Relaxed crystal structures

ScMoC2 (R3m), relaxed in r2SCAN:
{"group": "R3m", "cell": {"a": 3.077, "c": 16.584}, "sites": [["Mo", "3a", 0, 0, 0], ["Sc", "3a", 0, 0, 0.1746], ["C", "3a", 0, 0, 0.7446], ["C", "3a", 0, 0, 0.5902]]}
